Relaxed structures: amorphous Ge15Si15Sb14Te43.1Se12.9

A learned potential made each cell by melting and quenching, and set its density. DFT then relaxed only the atoms.

A cell of the glass (Ge12Sb12Se10Si12Te35), relaxed in r2SCAN-D3:
81
Lattice="13.9387 0 0 0 13.9387 0 0 0 13.9387" pbc="T T T"
Ge 9.678 0.252 0.013
Sb 0.557 0.788 0.149
Ge 3.691 7.574 0.051
Ge 2.98 5.128 0.166
Si 6.314 3.204 0.279
Te 12.84 11.228 0.625
Se 5.012 1.36 0.744
Te 1.913 9.164 1.225
Te 5.954 8.112 1.26
Sb 7.168 12.767 1.34
Si 0.041 5.496 1.445
Te 12.997 3.152 1.626
Te 9.675 1.979 2.096
Te 12.014 6.969 2.056
Te 8.979 10.798 2.154
Se 6.191 4.195 2.417
Te 4.607 11.907 2.575
Te 2.152 5.65 2.745
Si 5.615 2.038 2.862
Ge 4.873 9.06 3.535
Sb 12.3 11.196 3.746
Te 7.38 0.508 3.988
Te 1.167 10.914 4.288
Se 3.953 1.615 4.39
Te 11.802 13.93 4.4
Si 5.039 13.496 4.523
Sb 0.552 0.897 4.594
Se 7.071 9.421 4.728
Sb 13.55 7.714 4.977
Te 12.207 5.208 5.417
Te 4.568 6.49 5.353
Ge 6.455 4.531 5.766
Sb 11.313 9.414 5.816
Si 0.971 12.713 6.011
Se 2.069 4.177 6.202
Si 6.259 8.04 6.324
Se 4.826 12.407 6.508
Te 8.687 12.283 6.627
Te 8.296 6.434 6.742
Te 9.469 2.737 6.758
Si 1.055 2.232 6.859
Te 1.277 7.98 7.343
Si 2.788 12.973 7.443
Sb 7.155 1.443 7.61
Si 13.005 4.822 7.761
Si 1.266 5.561 7.904
Te 13.239 12.484 7.922
Se 2.688 1.211 8.174
Se 13.169 2.554 8.232
Te 5.231 9.24 8.199
Ge 12.52 9.898 8.331
Sb 10.431 13.607 8.4
Te 5.726 3.896 8.464
Sb 7.924 10.351 8.684
Si 7.745 5.382 9.043
Se 2.731 11.589 9.239
Te 11.537 5.941 9.474
Sb 9.76 3.752 9.572
Te 2.59 5.216 9.978
Te 10.644 11.281 10.021
Te 8.095 0.591 10.251
Sb 6.346 12.247 10.278
Te 7.48 7.334 10.552
Ge 1.231 13.019 10.688
Ge 0.393 4.095 11.2
Te 3.634 8.847 11.644
Te 13.826 10.673 11.725
Te 2.026 2.22 12.214
Te 5.695 4.558 12.275
Te 12.018 0.843 12.496
Te 9.774 4.514 12.695
Te 10.294 8.367 12.686
Te 6.913 11.041 12.788
Si 2.131 10.346 12.943
Ge 12.336 3.493 12.96
Te 2.856 12.766 12.986
Ge 7.687 6.454 13.097
Se 0.683 5.941 13.19
Sb 9.924 11.053 13.39
Ge 8.526 2.456 13.732
Ge 12.81 8.465 13.855

A cell of the glass (Ge12Sb10Se10Si12Te34), relaxed in r2SCAN-D3:
78
Lattice="13.7566 0 0 0 13.7566 0 0 0 13.7566" pbc="T T T"
Te 2.688 8.98 0.131
Sb 4.658 1.923 0.293
Sb 3.901 12.856 0.327
Te 5.416 5.494 0.394
Te 10.264 13.14 0.561
Te 9.639 5.029 0.685
Te 7.396 1.843 0.833
Te 9.665 9.062 0.924
Si 7.713 13.06 0.973
Se 1.269 0.057 1.269
Sb 5.022 8.231 1.365
Si 11.98 5.256 1.615
Te 13.224 3.057 1.758
Se 1.744 5.967 2.6
Si 5.021 4.814 2.816
Si 4.676 12.707 2.853
Te 7.075 11.799 3.133
Si 0.971 12.678 3.138
Sb 3.278 2.871 3.197
Te 13.147 10.696 3.267
Ge 3.871 6.835 3.429
Se 11.895 6.55 3.495
Sb 10.55 11.686 3.672
Te 7.296 4.287 3.833
Te 2.928 11.277 4.008
Te 5.195 1.053 4.101
Si 12.785 2.485 4.179
Si 0.236 6.065 4.332
Te 10.381 1.79 4.444
Te 9.627 9.189 4.725
Te 0.564 0.622 5.043
Se 13.52 4.169 5.601
Ge 11.187 13.367 5.815
Te 3.038 3.777 5.952
Te 0.882 7.779 6.038
Sb 3.66 7.07 6.087
Te 7.028 5.623 6.202
Te 5.294 9.46 6.203
Ge 9.601 10.1 7.101
Te 8.818 12.644 7.146
Ge 5.295 3.982 7.242
Te 12.168 10.577 7.677
Te 6.408 1.644 7.834
Ge 4.168 13.547 7.964
Ge 12.444 0.733 8.051
Te 2.005 11.086 8.155
Te 10.965 2.841 8.385
Si 4.408 10.153 8.42
Sb 8.372 8.158 8.497
Te 10.881 6.916 8.788
Se 5.788 11.89 8.909
Te 1.348 3.363 8.988
Se 4.711 5.373 9.092
Sb 10.571 12.786 9.47
Si 11.939 9.03 9.676
Se 4.313 8.571 10.027
Ge 0.64 0.913 10.057
Si 6.994 2.273 10.257
Ge 3.444 3.917 10.509
Se 0.191 8.312 10.484
Si 1.443 10.303 10.546
Te 3.313 0.103 10.578
Te 7.937 4.513 10.56
Ge 10.311 3.035 11.016
Te 8.054 9.367 10.985
Ge 10.404 10.452 11.007
Sb 13.553 4.543 11.136
Te 8.817 0.674 11.21
Te 13.526 12.089 11.322
Ge 4.84 2.05 11.363
Ge 3.628 10.336 11.735
Te 13.035 1.903 12.109
Te 2.228 5.138 12.448
Sb 10.586 7.112 12.832
Te 6.43 11.958 12.934
Si 10.843 10.856 13.381
Se 13.114 10.87 13.642
Se 12.999 6.521 13.74

A cell of the glass (Ge12Sb12Se11Si12Te35), relaxed in r2SCAN-D3:
82
Lattice="13.9954 0 0 0 13.9954 0 0 0 13.9954" pbc="T T T"
Sb 6.785 11.237 0
Te 0.82 13.199 0.154
Te 4.727 7.434 0.342
Sb 13.303 10.706 0.332
Te 1.665 9.104 0.435
Te 8.214 6.917 0.74
Si 0.724 2.944 0.804
Te 1.61 5.259 1.084
Se 5.281 3.983 1.449
Se 11.954 8.068 1.435
Sb 8.881 9.6 1.431
Se 12.625 2.51 1.607
Te 4.541 11.535 1.715
Se 2.293 1.747 1.99
Te 8.846 2.924 2.05
Sb 10.218 5.491 2.115
Te 10.959 12.681 2.215
Si 3.211 3.831 2.408
Ge 4.714 9.04 2.441
Te 8.414 13.315 3.149
Si 6.66 3.299 3.165
Te 2.636 7.975 3.646
Ge 12.559 8.464 3.63
Te 0.088 10.686 3.727
Te 6.78 8.995 3.969
Te 5.558 1.231 4.203
Si 11.775 11.581 4.329
Se 3.193 4.514 4.593
Ge 6.329 11.558 4.58
Te 13.628 6.311 4.686
Sb 9.181 6.419 4.679
Te 6.828 4.962 5.031
Te 10.637 9.464 5.116
Te 11.774 2.816 5.548
Se 1.905 1.106 5.647
Ge 3.861 2.521 5.785
Ge 11.456 5.381 5.799
Te 3.76 11.302 5.837
Ge 9.105 13.499 5.78
Te 11.675 13.214 6.24
Sb 2.595 8.802 6.319
Te 7.985 11.437 6.842
Se 8.235 1.504 6.879
Te 5.118 7.832 7.222
Si 10.168 2.518 7.476
Si 2.143 0.195 7.702
Te 0.516 12.367 8.079
Sb 4.925 3.589 8.168
Te 8.146 6.254 8.224
Ge 5.081 10.744 8.227
Te 4.617 13.713 8.197
Te 12.154 5.311 8.437
Si 9.748 4.435 8.85
Sb 12.856 8.091 9.03
Te 11.536 1.258 9.197
Se 1.67 1.762 9.335
Te 2.832 5.113 9.314
Te 10.462 9.324 9.34
Se 2.924 10.413 9.42
Si 4.498 6.973 9.537
Ge 4.059 1.686 9.855
Si 6.684 6.426 10.286
Te 7.465 13.846 10.576
Ge 9.566 1.291 10.894
Ge 3.628 8.757 10.947
Sb 0.496 13.368 10.921
Si 9.207 3.667 11.042
Se 7.308 8.52 11.108
Te 13.75 10.573 11.345
Te 13.746 6.9 11.493
Te 6.836 4.267 11.685
Ge 9.888 8.138 11.767
Si 1.434 8.731 11.999
Sb 2.943 12.802 12.314
Sb 4.015 1.513 12.512
Se 0.286 2.633 12.551
Te 10.946 4.603 12.596
Ge 5.461 9.265 12.619
Te 10.008 10.516 12.915
Te 10.723 0.402 13.03
Sb 6.748 0.902 13.096
Si 12.115 2.466 13.372

A cell of the glass (Ge12Sb12Se10Si12Te35), relaxed in r2SCAN-D3:
81
Lattice="13.9387 0 0 0 13.9387 0 0 0 13.9387" pbc="T T T"
Se 2.143 12.112 0.017
Te 11.887 10.772 0.189
Te 12.615 4.09 0.376
Te 8.215 11.872 0.417
Sb 6.929 5.275 0.689
Si 4.298 11.69 0.777
Te 0.893 7.353 1.267
Sb 5.943 2.698 1.473
Sb 2.761 5.288 1.505
Te 10.563 0.731 1.788
Se 1.087 1.569 1.858
Si 2.211 13.473 1.901
Se 4.54 13.606 2.034
Te 4.375 9.554 2.144
Si 11.353 2.992 2.264
Sb 7.426 9.685 2.331
Se 9.397 4.224 2.746
Ge 12.511 9.89 2.708
Sb 1.462 9.752 2.882
Te 4.726 6.081 3.364
Te 11.48 7.494 3.406
Sb 7.974 2.066 3.453
Se 1.445 12.581 3.775
Si 9.327 8.58 4.037
Se 11.501 11.656 4.073
Te 12.6 3.681 4.348
Te 7.451 11.625 4.364
Te 2.791 2.391 4.969
Si 9.709 10.63 5.04
Ge 10.302 4.909 5.179
Te 1.07 6.091 5.282
Te 6.693 3.667 5.436
Ge 1.676 8.626 5.421
Te 7.998 7.298 5.684
Sb 3.635 5.004 5.759
Te 4.141 8.589 6.334
Te 4.513 12.883 6.731
Te 0.155 12.172 6.831
Te 8.756 0.239 6.869
Te 12.547 1.633 6.863
Sb 13.467 9.338 6.909
Ge 1.26 1.856 6.987
Se 10.014 10.505 7.302
Si 7.748 2.472 7.376
Te 11.846 6.774 7.597
Ge 2.204 13.582 7.668
Ge 9.352 8.164 7.919
Ge 4.324 10.587 7.97
Te 9.679 3.889 8.168
Se 1.994 3.444 8.623
Sb 12.103 13.299 8.593
Te 5.72 5.582 8.956
Te 6.584 9.954 9.134
Te 6.193 2.219 9.303
Si 0.478 9.401 9.319
Sb 7.227 13.488 9.355
Ge 2.573 10.553 9.734
Sb 8.232 5.775 9.763
Si 12.635 6.25 9.98
Te 1.058 7.072 10.225
Si 0.554 2.848 10.276
Te 2.334 13.203 10.289
Ge 13.8 0.466 10.362
Se 12.488 3.986 10.452
Se 12.934 10.548 10.614
Ge 9.495 9.201 10.803
Te 9.635 13.733 10.906
Si 5.908 9.9 11.576
Te 3.468 9.248 11.807
Te 11.207 7.305 11.902
Te 5.578 0.095 12.05
Te 2.005 3.053 12.315
Ge 9.888 11.348 12.273
Te 8.419 3.946 12.543
Te 7.566 8.201 12.455
Ge 13.363 9.028 12.633
Te 12.869 0.214 12.74
Si 5.987 11.773 13.044
Te 4.514 5.864 13.275
Sb 7.842 1.379 13.607
Si 0.179 2.129 13.788

A cell of the glass (Ge12Sb10Se10Si12Te34), relaxed in r2SCAN-D3:
78
Lattice="13.7566 0 0 0 13.7566 0 0 0 13.7566" pbc="T T T"
Te 4.368 10.07 0.203
Te 7.598 12.021 0.513
Te 9.351 2.467 0.942
Si 0.532 4.323 1.152
Ge 6.975 3.613 1.405
Te 1.319 1.932 1.558
Si 2.011 6.042 1.762
Te 11.253 12.566 1.988
Se 5.408 2.031 2.23
Se 12.237 4.379 2.178
Te 9.596 6.697 2.28
Si 9.91 0.8 2.78
Sb 8.453 9.174 2.806
Si 7.447 5.525 2.905
Te 0.526 7.723 2.902
Te 5.88 7.499 2.998
Ge 3.924 5.61 3.279
Se 7.903 0.244 3.645
Se 5.793 11.422 3.792
Te 1.744 11.936 3.838
Sb 3.677 9.849 3.865
Ge 4.832 3.406 4.067
Sb 12.706 5.833 4.302
Te 11.531 1.529 4.567
Sb 0.877 3.794 4.899
Te 7.34 4.062 5.01
Te 2.712 5.811 5.585
Te 3.736 1.655 5.662
Te 8.555 9.198 5.693
Si 7.02 11.183 5.709
Te 11.902 11.164 5.751
Ge 8.449 13.163 5.812
Si 0.636 11.522 6.061
Si 10.852 13.426 6.193
Ge 3.758 9.281 6.508
Te 10.506 4.258 6.997
Ge 8.231 5.874 7.081
Te 1.223 9.308 7.114
Te 7.367 1.215 7.336
Te 1.261 13.484 7.498
Sb 0.559 3.213 7.736
Te 4.833 7.237 7.715
Te 5.353 11.137 7.674
Sb 3.486 3.455 7.826
Ge 6.911 8.81 8.419
Te 11.273 0.481 8.505
Te 0.187 5.893 8.626
Ge 9.36 2.445 8.906
Si 11.528 5.379 9.049
Te 6.966 4.649 9.19
Te 10.17 7.457 9.494
Ge 7.065 13.239 9.51
Sb 3.866 1.152 9.608
Te 12.609 10.313 9.629
Se 8.667 11.254 9.67
Sb 0.33 12.643 10.109
Te 2.768 11.166 10.249
Si 10.634 11.25 10.88
Te 11.017 3.882 11.026
Te 1.673 2.04 11.106
Sb 8.707 5.681 11.186
Te 6.901 8.473 11.286
Te 7.943 1.17 11.396
Ge 5.482 1.971 11.635
Se 3.348 6.843 11.553
Se 10.866 13.276 11.922
Sb 6.151 11.199 11.96
Ge 2.14 10.42 12.62
Se 0.266 5.071 12.732
Se 10.488 9.92 12.78
Te 5.8 4.35 12.928
Ge 5.174 7.376 13.101
Se 0.573 8.685 13.052
Si 2.12 0.716 13.224
Si 1.804 6.733 13.205
Te 4.576 0.104 13.337
Si 10.028 11.968 13.645
Te 0.754 12.365 13.664

A cell of the glass (Ge12Sb12Se11Si12Te35), relaxed in r2SCAN-D3:
82
Lattice="13.9954 0 0 0 13.9954 0 0 0 13.9954" pbc="T T T"
Te 1.451 3.933 0.238
Te 10.961 12.808 0.326
Se 1.93 7.951 0.604
Te 1.941 0.424 0.665
Te 12.191 6.087 0.738
Sb 2.168 11.505 0.804
Te 6.402 1.003 0.989
Si 0.623 6.077 1.219
Te 7.689 5.073 1.338
Ge 10.032 1.213 1.476
Ge 5.069 5.316 1.551
Ge 13.585 13.831 1.959
Te 12.394 2.253 2.417
Te 12.33 9.804 2.645
Si 10.943 11.872 2.711
Si 2.639 7.774 2.802
Sb 4.286 10.897 2.763
Te 4.281 3.232 2.944
Se 4.842 7.234 3.016
Se 8.604 11.505 2.986
Sb 7.942 2.001 3.095
Se 1.051 6.298 3.504
Te 8.84 7.69 3.528
Te 3.936 13.416 3.937
Se 2.435 9.621 4.103
Te 0.552 13.127 4.494
Te 11.508 13.263 4.733
Sb 8.398 13.625 4.681
Te 1.046 3.36 5.096
Sb 11.675 4.892 5.094
Sb 8.998 9.935 5.233
Sb 3.714 4.339 5.437
Te 7.163 4.71 5.354
Si 9.264 6.041 5.397
Te 6.28 10.212 5.964
Sb 5.836 13.084 5.98
Te 10.815 2.505 6.351
Sb 1.277 1.01 6.524
Ge 7.578 2.472 6.748
Te 4.788 2.101 6.852
Te 12.658 10.499 7.063
Te 0.66 7.238 7.26
Si 12.628 5.697 7.388
Si 12.984 1.73 7.502
Te 8.909 7.457 7.476
Se 9.236 12.961 8.139
Te 4.573 6.693 8.378
Ge 13.391 3.778 8.63
Si 10.885 6.489 8.731
Ge 10.559 10.215 8.703
Si 2.2 6.178 9.038
Ge 13.977 9.346 9.039
Te 12.788 13.856 9.149
Sb 6.963 12.232 9.191
Te 1.898 3.722 9.282
Te 3.651 10.437 9.31
Te 8.106 3.164 9.374
Si 9.982 4.75 10.046
Te 7.586 9.616 10.083
Ge 10.167 13.945 10.272
Te 11.794 8.141 10.38
Te 2.93 0.233 10.55
Ge 4.078 8.147 10.539
Ge 6.828 5.547 10.677
Te 12.063 3.589 10.853
Se 1.889 7.24 11.03
Se 10.88 11.551 11.052
Si 2.833 11.81 11.236
Se 9.027 5.813 11.806
Te 0.383 11.515 11.758
Sb 0.439 0.365 11.88
Si 8.784 10.92 11.871
Te 7.458 13.086 11.887
Te 5.565 3.522 12.165
Te 5.689 7.655 12.556
Se 4.055 11.207 13.058
Ge 3.984 5.576 13.238
Se 9.576 2.475 13.361
Te 9.079 9.375 13.826
Si 7.417 3.039 13.874
Sb 11.877 9.924 13.887
Ge 12.736 3.525 13.964
